Relaxed structures from a DFT study of an adlayer of (CH3)3CN on Si-terminated hexagonal MoSi2(10-11)

They can include metastable forms and reference structures, such as a clean host or a free molecule. Learned potentials proposed many of the starting structures, and made any amorphous part.

A slab (C4H9Mo18NSi42), relaxed in rev-vdW-DF2 with the first 27 atoms held:
74
Lattice="10.3614 0 0 -1.1248 10.3002 0 0 0 25" pbc="T T F"
Si 4.466 0.665 6
Si 9.451 2.389 6.018
Si 7.545 4.098 6
Si 2.169 5.822 6.018
Si 0.262 7.532 6
Si 5.248 9.255 6.018
Si 1.502 1.751 6.596
Si 4.58 5.184 6.596
Si 7.659 8.617 6.596
Si 7.383 1.099 7.139
Mo 5.476 2.832 7.148
Si 0.1 4.532 7.139
Mo 8.555 6.265 7.148
Si 3.179 7.965 7.139
Mo 1.273 9.699 7.148
Mo 9.818 0.487 7.717
Mo 2.536 3.92 7.717
Mo 5.614 7.354 7.717
Si 3.408 1.566 8.296
Mo 8.417 3.292 8.287
Si 6.487 4.999 8.296
Mo 1.134 6.726 8.287
Si -0.796 8.433 8.296
Mo 4.213 10.159 8.287
Si 0.491 2.657 8.839
Si 3.57 6.09 8.839
Si 6.649 9.524 8.839
Si 1.382 0.374 9.362
Si 6.369 2.113 9.419
Si 4.465 3.81 9.377
Si 9.449 5.528 9.431
Si 7.552 7.237 9.364
Si 2.148 8.963 9.427
Si 8.775 1.488 10.082
Si 1.5 4.908 10.099
Si 4.569 8.338 10.06
Mo 2.353 2.538 10.499
Mo 5.419 5.992 10.48
Mo 8.502 9.424 10.477
Si 4.273 0.823 10.557
Si 7.373 4.277 10.589
Si 0.069 7.705 10.576
Mo 6.71 0.213 11.146
Mo 9.807 3.631 11.207
Mo 2.502 7.076 11.189
Mo 5.287 3.058 11.597
Mo 8.33 6.496 11.602
Mo 1.001 9.876 11.613
Si 0.295 1.267 11.829
Si 3.39 4.717 11.86
Si 6.452 8.156 11.854
Si 7.676 2.407 12.228
Si 0.381 5.889 12.236
Si 3.422 9.365 12.291
Si 8.735 0.015 12.821
Si 1.563 3.395 12.847
Si 6.31 5.169 12.821
Si 4.589 6.901 12.841
Si 9.309 8.593 12.824
Si 3.448 1.86 12.899
N 3.441 0.081 13.399
H 1.203 8.142 14.544
H 2.96 8.032 14.826
H 1.141 0.146 14.919
C 2.165 10.072 14.885
C 2.043 8.567 15.114
H 4.331 10.117 15.165
H 2.125 1.561 15.379
C 2.049 0.466 15.451
H 4.657 1.387 15.451
C 4.555 0.297 15.58
H 1.87 8.379 16.184
H 1.94 0.201 16.514
H 4.51 0.081 16.658

A slab (C4H9Mo18NSi42), relaxed in rev-vdW-DF2 with the first 27 atoms held:
74
Lattice="10.3614 0 0 -1.1248 10.3002 0 0 0 25" pbc="T T F"
Si 4.466 0.665 6
Si 9.451 2.389 6.018
Si 7.545 4.098 6
Si 2.169 5.822 6.018
Si 0.262 7.532 6
Si 5.248 9.255 6.018
Si 1.502 1.751 6.596
Si 4.58 5.184 6.596
Si 7.659 8.617 6.596
Si 7.383 1.099 7.139
Mo 5.476 2.832 7.148
Si 0.1 4.532 7.139
Mo 8.555 6.265 7.148
Si 3.179 7.965 7.139
Mo 1.273 9.699 7.148
Mo 9.818 0.487 7.717
Mo 2.536 3.92 7.717
Mo 5.614 7.354 7.717
Si 3.408 1.566 8.296
Mo 8.417 3.292 8.287
Si 6.487 4.999 8.296
Mo 1.134 6.726 8.287
Si -0.796 8.433 8.296
Mo 4.213 10.159 8.287
Si 0.491 2.657 8.839
Si 3.57 6.09 8.839
Si 6.649 9.524 8.839
Si 1.392 0.369 9.373
Si 6.359 2.113 9.422
Si 4.466 3.807 9.376
Si 9.436 5.533 9.431
Si 7.548 7.242 9.377
Si 2.164 8.971 9.427
Si 8.752 1.487 10.075
Si 1.482 4.914 10.091
Si 4.563 8.339 10.072
Mo 2.345 2.558 10.473
Mo 5.418 5.985 10.475
Mo 8.501 9.421 10.526
Si 4.271 0.837 10.582
Si 7.358 4.271 10.596
Si 0.078 7.697 10.561
Mo 6.673 0.2 11.15
Mo 9.794 3.614 11.203
Mo 2.506 7.051 11.166
Mo 5.269 3.05 11.613
Mo 8.342 6.479 11.617
Mo 1.062 9.912 11.617
Si 0.363 1.292 11.768
Si 3.402 4.709 11.831
Si 6.433 8.109 11.807
Si 0.374 5.875 12.245
Si 3.456 9.273 12.228
Si 7.648 2.401 12.272
Si 8.662 0.106 12.726
Si 3.246 1.724 12.825
Si 1.514 3.444 12.831
Si 6.293 5.173 12.826
Si 4.572 6.883 12.837
Si -0.927 8.603 12.855
N 8.278 9.471 13.958
C 8.231 9.498 15.432
H 7.716 0.637 15.479
H 6.07 9.228 15.477
H 10.196 1.207 15.564
H 7.8 7.365 15.565
H -0.824 7.761 15.64
H -0.074 10.207 15.601
C 0.045 0.195 15.945
C 6.825 9.93 15.863
C 8.532 8.088 15.954
H 0.047 0.228 17.045
H 6.749 9.961 16.959
H 8.501 8.072 17.054

A slab (C4H9Mo18NSi42), relaxed in rev-vdW-DF2 with the first 27 atoms held:
74
Lattice="10.3614 0 0 -1.1248 10.3002 0 0 0 25" pbc="T T F"
Si 4.466 0.665 6
Si 9.451 2.389 6.018
Si 7.545 4.098 6
Si 2.169 5.822 6.018
Si 0.262 7.532 6
Si 5.248 9.255 6.018
Si 1.502 1.751 6.596
Si 4.58 5.184 6.596
Si 7.659 8.617 6.596
Si 7.383 1.099 7.139
Mo 5.476 2.832 7.148
Si 0.1 4.532 7.139
Mo 8.555 6.265 7.148
Si 3.179 7.965 7.139
Mo 1.273 9.699 7.148
Mo 9.818 0.487 7.717
Mo 2.536 3.92 7.717
Mo 5.614 7.354 7.717
Si 3.408 1.566 8.296
Mo 8.417 3.292 8.287
Si 6.487 4.999 8.296
Mo 1.134 6.726 8.287
Si -0.796 8.433 8.296
Mo 4.213 10.159 8.287
Si 0.491 2.657 8.839
Si 3.57 6.09 8.839
Si 6.649 9.524 8.839
Si 1.392 0.368 9.373
Si 6.359 2.113 9.422
Si 4.466 3.807 9.376
Si 9.436 5.533 9.431
Si 7.548 7.242 9.377
Si 2.165 8.971 9.427
Si 8.752 1.487 10.075
Si 1.482 4.914 10.091
Si 4.563 8.339 10.072
Mo 2.345 2.558 10.473
Mo 5.418 5.985 10.475
Mo 8.501 9.421 10.526
Si 4.271 0.837 10.582
Si 7.358 4.271 10.596
Si 0.078 7.697 10.561
Mo 6.673 0.2 11.15
Mo 9.794 3.614 11.203
Mo 2.506 7.051 11.166
Mo 5.269 3.05 11.613
Mo 8.342 6.479 11.617
Mo 1.062 9.912 11.617
Si 0.363 1.292 11.768
Si 3.402 4.709 11.831
Si 6.433 8.109 11.807
Si 0.374 5.875 12.245
Si 3.456 9.273 12.228
Si 7.648 2.401 12.272
Si 8.662 0.107 12.726
Si 3.246 1.724 12.825
Si 1.514 3.444 12.831
Si 6.294 5.173 12.826
Si 4.573 6.883 12.837
Si -0.927 8.603 12.854
N 8.28 9.472 13.958
C 8.235 9.494 15.433
H 7.756 0.673 15.489
H 6.068 9.278 15.478
H -0.117 1.182 15.577
H 7.756 7.37 15.551
H 9.501 7.728 15.634
H -0.054 10.156 15.6
C 0.073 0.163 15.949
C 8.503 8.075 15.947
C 6.841 9.959 15.866
H 0.079 0.187 17.05
H 8.466 8.053 17.046
H 6.766 9.986 16.963

A slab (C4H9Mo18NSi42), relaxed in rev-vdW-DF2 with the first 27 atoms held:
74
Lattice="10.3614 0 0 -1.1248 10.3002 0 0 0 25" pbc="T T F"
Si 4.466 0.665 6
Si 9.451 2.389 6.018
Si 7.545 4.098 6
Si 2.169 5.822 6.018
Si 0.262 7.532 6
Si 5.248 9.255 6.018
Si 1.502 1.751 6.596
Si 4.58 5.184 6.596
Si 7.659 8.617 6.596
Si 7.383 1.099 7.139
Mo 5.476 2.832 7.148
Si 0.1 4.532 7.139
Mo 8.555 6.265 7.148
Si 3.179 7.965 7.139
Mo 1.273 9.699 7.148
Mo 9.818 0.487 7.717
Mo 2.536 3.92 7.717
Mo 5.614 7.354 7.717
Si 3.408 1.566 8.296
Mo 8.417 3.292 8.287
Si 6.487 4.999 8.296
Mo 1.134 6.726 8.287
Si -0.796 8.433 8.296
Mo 4.213 10.159 8.287
Si 0.491 2.657 8.839
Si 3.57 6.09 8.839
Si 6.649 9.524 8.839
Si 1.392 0.368 9.372
Si 6.359 2.113 9.422
Si 4.465 3.807 9.376
Si 9.436 5.532 9.431
Si 7.548 7.242 9.378
Si 2.165 8.971 9.427
Si 8.752 1.487 10.075
Si 1.483 4.913 10.091
Si 4.563 8.339 10.072
Mo 2.345 2.558 10.473
Mo 5.418 5.985 10.476
Mo 8.501 9.422 10.526
Si 4.271 0.837 10.582
Si 7.358 4.272 10.596
Si 0.078 7.697 10.561
Mo 6.673 0.2 11.15
Mo 9.794 3.613 11.204
Mo 2.506 7.05 11.166
Mo 5.269 3.05 11.613
Mo 8.342 6.479 11.618
Mo 1.062 9.912 11.617
Si 0.365 1.293 11.766
Si 3.402 4.709 11.831
Si 6.432 8.108 11.807
Si 0.374 5.875 12.244
Si 3.456 9.273 12.228
Si 7.647 2.403 12.271
Si 8.659 0.106 12.724
Si 3.246 1.724 12.825
Si 1.515 3.444 12.831
Si 6.293 5.172 12.826
Si 4.572 6.883 12.838
Si -0.926 8.605 12.856
N 8.283 9.484 13.959
C 8.221 9.489 15.433
H 6.046 9.621 15.447
H 8 0.904 15.505
H 7.407 7.467 15.514
H 0.174 1.007 15.614
H 9.184 7.537 15.611
H 0.008 9.808 15.643
C 8.254 8.037 15.927
C 6.913 10.161 15.859
C -0.935 10.269 15.978
H 8.205 8.004 17.025
H 6.826 10.175 16.956
H -0.944 10.28 17.079

A slab (C4H9Mo18NSi42), relaxed in rev-vdW-DF2 with the first 27 atoms held:
74
Lattice="10.3614 0 0 -1.1248 10.3002 0 0 0 25" pbc="T T F"
Si 4.466 0.665 6
Si 9.451 2.389 6.018
Si 7.545 4.098 6
Si 2.169 5.822 6.018
Si 0.262 7.532 6
Si 5.248 9.255 6.018
Si 1.502 1.751 6.596
Si 4.58 5.184 6.596
Si 7.659 8.617 6.596
Si 7.383 1.099 7.139
Mo 5.476 2.832 7.148
Si 0.1 4.532 7.139
Mo 8.555 6.265 7.148
Si 3.179 7.965 7.139
Mo 1.273 9.699 7.148
Mo 9.818 0.487 7.717
Mo 2.536 3.92 7.717
Mo 5.614 7.354 7.717
Si 3.408 1.566 8.296
Mo 8.417 3.292 8.287
Si 6.487 4.999 8.296
Mo 1.134 6.726 8.287
Si -0.796 8.433 8.296
Mo 4.213 10.159 8.287
Si 0.491 2.657 8.839
Si 3.57 6.09 8.839
Si 6.649 9.524 8.839
Si 1.391 0.375 9.378
Si 6.368 2.104 9.427
Si 4.471 3.802 9.372
Si 9.438 5.546 9.422
Si 7.544 7.24 9.376
Si 2.154 8.966 9.431
Si 8.767 1.472 10.072
Si 1.47 4.92 10.075
Si 4.561 8.347 10.091
Mo 2.343 2.555 10.526
Mo 5.424 5.991 10.473
Mo 8.497 9.418 10.475
Si 4.281 0.83 10.561
Si 7.35 4.27 10.582
Si 0.076 7.705 10.596
Mo 6.71 0.183 11.166
Mo 9.752 3.634 11.15
Mo 2.512 7.046 11.204
Mo 5.266 3.045 11.618
Mo 8.348 6.484 11.613
Mo 1.06 9.912 11.618
Si 0.275 1.241 11.807
Si 3.444 4.726 11.766
Si 6.481 8.142 11.831
Si 7.659 2.406 12.228
Si 3.453 9.308 12.244
Si 0.365 5.836 12.271
Si 1.377 3.539 12.725
Si 8.775 0.015 12.838
Si 6.325 5.157 12.825
Si 4.594 6.877 12.831
Si 9.372 8.605 12.825
Si 3.277 1.737 12.856
N 2.125 2.616 13.96
C 2.06 2.615 15.434
H -0.111 2.806 15.444
H 1.192 0.616 15.502
H 0.761 4.366 15.511
H 2.97 0.638 15.606
H 3.298 4.4 15.625
H 4.215 2.875 15.651
C 2.052 1.16 15.921
C 0.769 3.32 15.861
C 3.285 3.359 15.985
H 1.998 1.124 17.019
H 0.68 3.33 16.957
H 3.273 3.366 17.085

A slab (C8H18Mo18N2Si42), relaxed in rev-vdW-DF2 with the first 27 atoms held:
88
Lattice="10.3614 0 0 -1.1248 10.3002 0 0 0 25" pbc="T T F"
Si 4.466 0.665 6
Si 9.451 2.389 6.018
Si 7.545 4.098 6
Si 2.169 5.822 6.018
Si 0.262 7.532 6
Si 5.248 9.255 6.018
Si 1.502 1.751 6.596
Si 4.58 5.184 6.596
Si 7.659 8.617 6.596
Si 7.383 1.099 7.139
Mo 5.476 2.832 7.148
Si 0.1 4.532 7.139
Mo 8.555 6.265 7.148
Si 3.179 7.965 7.139
Mo 1.273 9.699 7.148
Mo 9.818 0.487 7.717
Mo 2.536 3.92 7.717
Mo 5.614 7.354 7.717
Si 3.408 1.566 8.296
Mo 8.417 3.292 8.287
Si 6.487 4.999 8.296
Mo 1.134 6.726 8.287
Si -0.796 8.433 8.296
Mo 4.213 10.159 8.287
Si 0.491 2.657 8.839
Si 3.57 6.09 8.839
Si 6.649 9.524 8.839
Si 1.38 0.374 9.361
Si 6.364 2.107 9.417
Si 4.464 3.811 9.376
Si 9.451 5.53 9.425
Si 7.549 7.236 9.365
Si 2.145 8.965 9.422
Si 8.772 1.487 10.085
Si 1.496 4.903 10.088
Si 4.557 8.34 10.056
Mo 2.35 2.534 10.493
Si 7.383 4.265 10.549
Mo 5.417 5.984 10.531
Mo 8.502 9.423 10.475
Si 4.272 0.825 10.556
Si 0.067 7.704 10.573
Mo 6.713 0.209 11.159
Mo 9.812 3.625 11.191
Mo 2.482 7.087 11.195
Mo 5.291 3.054 11.594
Mo 8.338 6.481 11.599
Mo 1.004 9.875 11.61
Si 0.291 1.263 11.825
Si 3.355 4.684 11.821
Si 6.485 8.16 11.816
Si 7.672 2.432 12.236
Si 0.371 5.885 12.234
Si 3.424 9.391 12.313
Si 8.752 0.009 12.828
Si 1.544 3.391 12.844
Si 6.375 5.148 12.826
Si 4.502 6.978 12.782
Si 9.309 8.572 12.826
Si 3.439 1.895 12.888
N 3.421 0.121 13.405
N 5.255 5.965 13.976
H 1.104 8.23 14.612
H 2.867 8.1 14.783
H 1.096 0.24 14.872
C 2.115 10.143 14.89
C 1.98 8.643 15.136
H 4.281 10.212 15.198
C 1.991 0.542 15.435
H 2.079 1.637 15.383
H 6.066 3.827 15.436
H 3.622 4.371 15.423
C 5.222 5.842 15.447
H 4.584 1.47 15.457
H 3.046 6.047 15.532
C 4.493 0.38 15.599
H 7.284 5.129 15.579
H 6.55 7.54 15.753
H 4.821 7.964 15.772
C 6.273 4.813 15.883
C 3.829 5.354 15.872
C 5.553 7.203 16.076
H 1.873 8.456 16.215
H 1.852 0.26 16.489
H 4.439 0.177 16.68
H 6.261 4.703 16.978
H 3.763 5.267 16.968
H 5.54 7.137 17.176

A slab (C8H18Mo18N2Si42), relaxed in rev-vdW-DF2 with the first 27 atoms held:
88
Lattice="10.3614 0 0 -1.1248 10.3002 0 0 0 25" pbc="T T F"
Si 4.466 0.665 6
Si 9.451 2.389 6.018
Si 7.545 4.098 6
Si 2.169 5.822 6.018
Si 0.262 7.532 6
Si 5.248 9.255 6.018
Si 1.502 1.751 6.596
Si 4.58 5.184 6.596
Si 7.659 8.617 6.596
Si 7.383 1.099 7.139
Mo 5.476 2.832 7.148
Si 0.1 4.532 7.139
Mo 8.555 6.265 7.148
Si 3.179 7.965 7.139
Mo 1.273 9.699 7.148
Mo 9.818 0.487 7.717
Mo 2.536 3.92 7.717
Mo 5.614 7.354 7.717
Si 3.408 1.566 8.296
Mo 8.417 3.292 8.287
Si 6.487 4.999 8.296
Mo 1.134 6.726 8.287
Si -0.796 8.433 8.296
Mo 4.213 10.159 8.287
Si 0.491 2.657 8.839
Si 3.57 6.09 8.839
Si 6.649 9.524 8.839
Si 1.391 0.369 9.365
Si 6.348 2.098 9.422
Si 4.459 3.807 9.361
Si 9.443 5.54 9.417
Si 7.543 7.244 9.376
Si 2.169 8.963 9.425
Si 8.761 1.472 10.055
Si 1.49 4.92 10.085
Si 4.576 8.336 10.087
Mo 2.344 2.556 10.475
Mo 5.429 5.967 10.493
Si 0.101 7.697 10.549
Mo 8.496 9.416 10.53
Si 4.271 0.837 10.574
Si 7.351 4.259 10.555
Mo 6.687 0.219 11.193
Mo 9.792 3.643 11.158
Mo 2.53 7.058 11.192
Mo 5.208 3.008 11.611
Mo 8.37 6.487 11.594
Mo 1.056 9.914 11.598
Si 0.327 1.294 11.819
Si 3.37 4.696 11.827
Si 6.435 8.118 11.82
Si 0.389 5.865 12.236
Si 3.451 9.318 12.233
Si 7.629 2.522 12.309
Si 8.709 0.114 12.781
Si 3.15 1.706 12.827
Si 1.467 3.443 12.828
Si 4.626 6.823 12.845
Si -0.908 8.581 12.823
Si 6.519 5.325 12.888
N 6.504 3.549 13.404
N 8.334 9.397 13.973
H 5.285 1.376 14.625
H 7.047 1.214 14.759
C 6.332 3.269 14.889
H 4.193 3.696 14.889
C 6.177 1.771 15.133
H 8.501 3.31 15.172
C 5.098 3.984 15.446
H 7.704 4.877 15.45
H 5.2 5.078 15.398
H 9.174 7.277 15.444
H 6.724 7.799 15.44
C 8.312 9.284 15.445
C 7.599 3.788 15.587
H 0.021 8.59 15.559
H 6.134 9.47 15.553
H 0.385 0.7 15.724
H 9.013 1.103 15.762
C 9.378 8.269 15.879
C 6.928 8.785 15.885
C 9.758 0.353 16.063
H 6.089 1.58 16.213
H 4.963 3.699 16.501
H 7.556 3.58 16.667
H 9.382 8.171 16.975
H 6.875 8.697 16.982
H 9.759 0.295 17.163

A slab (C8H18Mo18N2Si42), relaxed in rev-vdW-DF2 with the first 27 atoms held:
88
Lattice="10.3614 0 0 -1.1248 10.3002 0 0 0 25" pbc="T T F"
Si 4.466 0.665 6
Si 9.451 2.389 6.018
Si 7.545 4.098 6
Si 2.169 5.822 6.018
Si 0.262 7.532 6
Si 5.248 9.255 6.018
Si 1.502 1.751 6.596
Si 4.58 5.184 6.596
Si 7.659 8.617 6.596
Si 7.383 1.099 7.139
Mo 5.476 2.832 7.148
Si 0.1 4.532 7.139
Mo 8.555 6.265 7.148
Si 3.179 7.965 7.139
Mo 1.273 9.699 7.148
Mo 9.818 0.487 7.717
Mo 2.536 3.92 7.717
Mo 5.614 7.354 7.717
Si 3.408 1.566 8.296
Mo 8.417 3.292 8.287
Si 6.487 4.999 8.296
Mo 1.134 6.726 8.287
Si -0.796 8.433 8.296
Mo 4.213 10.159 8.287
Si 0.491 2.657 8.839
Si 3.57 6.09 8.839
Si 6.649 9.524 8.839
Si 1.386 0.378 9.376
Si 6.372 2.097 9.425
Si 4.47 3.803 9.365
Si 9.427 5.531 9.422
Si 7.538 7.241 9.361
Si 2.161 8.974 9.417
Si 8.779 1.47 10.088
Si 1.479 4.906 10.055
Si 4.569 8.353 10.085
Si 4.304 0.831 10.549
Mo 2.339 2.55 10.53
Mo 5.423 5.989 10.475
Mo 8.508 9.4 10.492
Si 7.35 4.27 10.573
Si 0.069 7.693 10.555
Mo 6.734 0.192 11.192
Mo 9.765 3.653 11.194
Mo 2.509 7.076 11.159
Mo 5.259 3.047 11.598
Mo 8.286 6.442 11.611
Mo 1.087 9.921 11.594
Si 0.277 1.251 11.82
Si 3.405 4.727 11.819
Si 6.449 8.129 11.826
Si 7.654 2.452 12.233
Si 3.468 9.299 12.236
Si 0.346 5.957 12.31
Si 3.296 1.714 12.825
Si 1.426 3.548 12.782
Si 6.228 5.139 12.827
Si 4.546 6.877 12.829
Si 7.704 10.257 12.844
Si -0.765 8.76 12.888
N 9.58 6.984 13.404
N 2.175 2.53 13.974
H 8.365 4.809 14.626
H -0.233 4.654 14.762
C 9.405 6.707 14.889
H 7.265 7.124 14.884
C 9.256 5.208 15.134
H 1.212 6.755 15.18
H 3.003 0.404 15.445
H 0.556 0.928 15.431
C 2.144 2.413 15.446
C 8.167 7.418 15.442
H 0.408 8.32 15.45
H 8.265 8.511 15.392
H -0.034 2.6 15.534
H 4.212 1.715 15.573
C 0.307 7.232 15.59
H 3.456 4.125 15.736
H 1.723 4.531 15.767
C 3.205 1.394 15.884
C 0.756 1.915 15.875
C 2.465 3.779 16.069
H 9.167 5.018 16.215
H 8.031 7.134 16.497
H 0.26 7.027 16.67
H 3.2 1.293 16.98
H 0.693 1.831 16.972
H 2.461 3.718 17.169

A slab (C8H18Mo18N2Si42), relaxed in rev-vdW-DF2 with the first 27 atoms held:
88
Lattice="10.3614 0 0 -1.1248 10.3002 0 0 0 25" pbc="T T F"
Si 4.466 0.665 6
Si 9.451 2.389 6.018
Si 7.545 4.098 6
Si 2.169 5.822 6.018
Si 0.262 7.532 6
Si 5.248 9.255 6.018
Si 1.502 1.751 6.596
Si 4.58 5.184 6.596
Si 7.659 8.617 6.596
Si 7.383 1.099 7.139
Mo 5.476 2.832 7.148
Si 0.1 4.532 7.139
Mo 8.555 6.265 7.148
Si 3.179 7.965 7.139
Mo 1.273 9.699 7.148
Mo 9.818 0.487 7.717
Mo 2.536 3.92 7.717
Mo 5.614 7.354 7.717
Si 3.408 1.566 8.296
Mo 8.417 3.292 8.287
Si 6.487 4.999 8.296
Mo 1.134 6.726 8.287
Si -0.796 8.433 8.296
Mo 4.213 10.159 8.287
Si 0.491 2.657 8.839
Si 3.57 6.09 8.839
Si 6.649 9.524 8.839
Si 1.391 0.369 9.365
Si 6.349 2.098 9.423
Si 4.459 3.807 9.361
Si 9.443 5.54 9.417
Si 7.544 7.245 9.376
Si 2.169 8.963 9.425
Si 8.762 1.472 10.055
Si 1.49 4.92 10.085
Si 4.576 8.336 10.088
Mo 2.344 2.556 10.475
Mo 5.429 5.967 10.493
Si 0.101 7.697 10.548
Mo 8.497 9.416 10.53
Si 4.271 0.837 10.574
Si 7.351 4.259 10.555
Mo 6.687 0.219 11.194
Mo 9.791 3.643 11.158
Mo 2.531 7.059 11.192
Mo 5.208 3.009 11.611
Mo 8.37 6.487 11.594
Mo 1.056 9.914 11.598
Si 0.327 1.294 11.82
Si 3.37 4.696 11.827
Si 6.435 8.118 11.821
Si 0.389 5.865 12.236
Si 3.451 9.318 12.233
Si 7.629 2.523 12.31
Si 8.71 0.114 12.783
Si 3.149 1.706 12.827
Si 1.467 3.443 12.829
Si 4.625 6.824 12.844
Si -0.906 8.581 12.823
Si 6.518 5.326 12.888
N 6.503 3.55 13.404
N 8.336 9.396 13.974
H 5.289 1.374 14.624
H 7.052 1.219 14.762
C 6.328 3.271 14.889
H 4.189 3.691 14.885
C 6.179 1.773 15.133
H 8.497 3.317 15.179
C 5.091 3.983 15.443
H 7.697 4.883 15.449
H 5.19 5.077 15.394
H 9.16 7.264 15.438
H 6.715 7.794 15.429
C 8.306 9.275 15.445
H 6.129 9.467 15.536
C 7.593 3.795 15.589
H 0.011 8.571 15.57
H 0.386 0.682 15.739
H 9.016 1.093 15.774
C 9.364 8.252 15.88
C 6.917 8.78 15.875
C 9.756 0.338 16.072
H 6.089 1.582 16.213
H 4.955 3.698 16.498
H 7.546 3.591 16.669
H 9.36 8.147 16.976
H 6.855 8.694 16.971
H 9.754 0.274 17.172

A slab (C12H27Mo18N3Si42), relaxed in rev-vdW-DF2 with the first 27 atoms held:
102
Lattice="10.3614 0 0 -1.1248 10.3002 0 0 0 25" pbc="T T F"
Si 4.466 0.665 6
Si 9.451 2.389 6.018
Si 7.545 4.098 6
Si 2.169 5.822 6.018
Si 0.262 7.532 6
Si 5.248 9.255 6.018
Si 1.502 1.751 6.596
Si 4.58 5.184 6.596
Si 7.659 8.617 6.596
Si 7.383 1.099 7.139
Mo 5.476 2.832 7.148
Si 0.1 4.532 7.139
Mo 8.555 6.265 7.148
Si 3.179 7.965 7.139
Mo 1.273 9.699 7.148
Mo 9.818 0.487 7.717
Mo 2.536 3.92 7.717
Mo 5.614 7.354 7.717
Si 3.408 1.566 8.296
Mo 8.417 3.292 8.287
Si 6.487 4.999 8.296
Mo 1.134 6.726 8.287
Si -0.796 8.433 8.296
Mo 4.213 10.159 8.287
Si 0.491 2.657 8.839
Si 3.57 6.09 8.839
Si 6.649 9.524 8.839
Si 1.397 0.381 9.366
Si 6.356 2.101 9.415
Si 4.467 3.808 9.38
Si 9.452 5.551 9.405
Si 7.536 7.237 9.364
Si 2.156 8.948 9.437
Si 8.771 1.461 10.03
Si 1.493 4.935 10.079
Si 4.552 8.341 10.137
Si 4.268 0.84 10.533
Mo 2.351 2.566 10.538
Si 7.354 4.249 10.547
Mo 5.428 5.977 10.511
Mo 8.493 9.418 10.47
Si 0.111 7.718 10.597
Mo 6.695 0.205 11.143
Mo 9.783 3.644 11.125
Mo 2.5 7.058 11.289
Mo 5.23 2.983 11.636
Mo 8.388 6.478 11.563
Mo 1.049 9.944 11.582
Si 0.242 1.237 11.79
Si 3.419 4.685 11.796
Si 6.546 8.207 11.831
Si 7.674 2.443 12.243
Si 0.366 5.821 12.24
Si 3.438 9.362 12.31
Si 8.75 0.031 12.833
Si 1.362 3.5 12.773
Si 9.354 8.609 12.799
Si 3.242 1.707 12.872
Si 6.704 5.21 12.928
Si 4.976 6.82 12.894
N 3.509 7.787 13.295
N 6.665 3.462 13.429
N 2.112 2.569 14.034
H 0.942 7.869 14.514
H 5.5 1.36 14.62
H 1.719 9.455 14.574
H 2.192 5.804 14.657
H 7.243 1.069 14.841
C 3.094 7.767 14.76
H 0.946 0.238 14.935
H 10.092 1.514 14.872
C 6.645 3.172 14.915
H 8.814 3.049 14.957
C 1.752 8.442 14.99
H 4.59 3.834 15.072
H 3.913 5.781 15.111
C 6.395 1.69 15.17
C 2.97 6.328 15.23
H 4.298 9.531 15.204
H 8.183 4.665 15.347
C 0.612 1.163 15.425
C 1.72 2.222 15.426
H 5.172 7.996 15.413
C 8.01 3.584 15.479
H 0.458 4.005 15.546
H 5.799 5.073 15.531
C 4.196 8.492 15.547
C 5.553 4.002 15.579
H 3.375 0.814 15.659
C 1.226 3.485 16.14
H 1.554 8.495 16.073
H 6.244 1.515 16.246
C 2.922 1.661 16.193
H 3.691 2.425 16.346
H 2.058 4.178 16.312
H 2.695 6.313 16.297
H 0.304 0.925 16.456
H 8.074 3.349 16.553
H 5.457 3.727 16.641
H 3.955 8.499 16.622
H 0.784 3.223 17.113
H 2.595 1.297 17.18

A slab (C12H27Mo18N3Si42), relaxed in rev-vdW-DF2 with the first 27 atoms held:
102
Lattice="10.3614 0 0 -1.1248 10.3002 0 0 0 25" pbc="T T F"
Si 4.466 0.665 6
Si 9.451 2.389 6.018
Si 7.545 4.098 6
Si 2.169 5.822 6.018
Si 0.262 7.532 6
Si 5.248 9.255 6.018
Si 1.502 1.751 6.596
Si 4.58 5.184 6.596
Si 7.659 8.617 6.596
Si 7.383 1.099 7.139
Mo 5.476 2.832 7.148
Si 0.1 4.532 7.139
Mo 8.555 6.265 7.148
Si 3.179 7.965 7.139
Mo 1.273 9.699 7.148
Mo 9.818 0.487 7.717
Mo 2.536 3.92 7.717
Mo 5.614 7.354 7.717
Si 3.408 1.566 8.296
Mo 8.417 3.292 8.287
Si 6.487 4.999 8.296
Mo 1.134 6.726 8.287
Si -0.796 8.433 8.296
Mo 4.213 10.159 8.287
Si 0.491 2.657 8.839
Si 3.57 6.09 8.839
Si 6.649 9.524 8.839
Si 1.384 0.381 9.37
Si 6.365 2.097 9.428
Si 4.468 3.808 9.377
Si 9.435 5.525 9.421
Si 7.543 7.235 9.35
Si 2.154 8.978 9.407
Si 8.773 1.474 10.091
Si 1.478 4.892 10.056
Si 4.55 8.36 10.069
Mo 2.335 2.539 10.537
Mo 5.427 5.993 10.52
Si 0.07 7.686 10.544
Mo 8.509 9.404 10.475
Si 4.311 0.833 10.551
Si 7.355 4.264 10.552
Mo 2.487 7.074 11.143
Mo 6.739 0.181 11.205
Mo 9.769 3.645 11.2
Mo 5.255 3.056 11.618
Mo 8.298 6.434 11.603
Mo 1.092 9.917 11.577
Si 0.274 1.237 11.804
Si 3.339 4.672 11.825
Si 6.509 8.147 11.751
Si 7.647 2.479 12.248
Si 0.358 5.959 12.314
Si 3.448 9.307 12.265
Si 4.459 7.01 12.701
Si 3.306 1.712 12.836
Si 1.395 3.485 12.842
Si -0.759 8.744 12.84
Si 7.713 10.249 12.841
Si 6.294 5.163 12.869
N 9.593 6.994 13.402
N 2.149 2.443 14.026
N 5.241 6.16 13.984
H 8.235 4.912 14.605
H -0.38 4.674 14.73
H 2.745 5.994 14.771
H 7.302 7.382 14.796
H 3.46 4.388 14.929
C 9.38 6.746 14.881
H 0.386 0.6 15.004
H 0.888 10.186 14.963
C 9.141 5.262 15.12
H 1.137 6.562 15.315
C 1.996 2.005 15.438
C 3.422 5.384 15.385
C 4.802 6.025 15.39
C 8.203 7.569 15.397
H 0.528 8.227 15.425
H 8.421 8.646 15.369
C 1.373 0.606 15.491
H 4.037 1.239 15.533
H 3.959 8.034 15.471
C 0.286 7.175 15.626
H 5.889 4.16 15.673
H 0.043 2.86 15.805
C 4.691 7.422 16.026
H 5.65 7.954 16.024
C 3.38 1.914 16.106
H 1.383 3.996 16.121
C 1.066 2.949 16.199
H 3.876 2.888 16.18
C 5.76 5.13 16.181
H 9.051 5.059 16.198
H 6.744 5.591 16.304
H 3.016 5.311 16.406
H 8.002 7.298 16.445
H 1.256 0.284 16.538
H 0.149 7.052 16.712
H 3.276 1.5 17.12
H 4.338 7.336 17.066
H 5.346 4.938 17.183
H 1.041 2.672 17.264
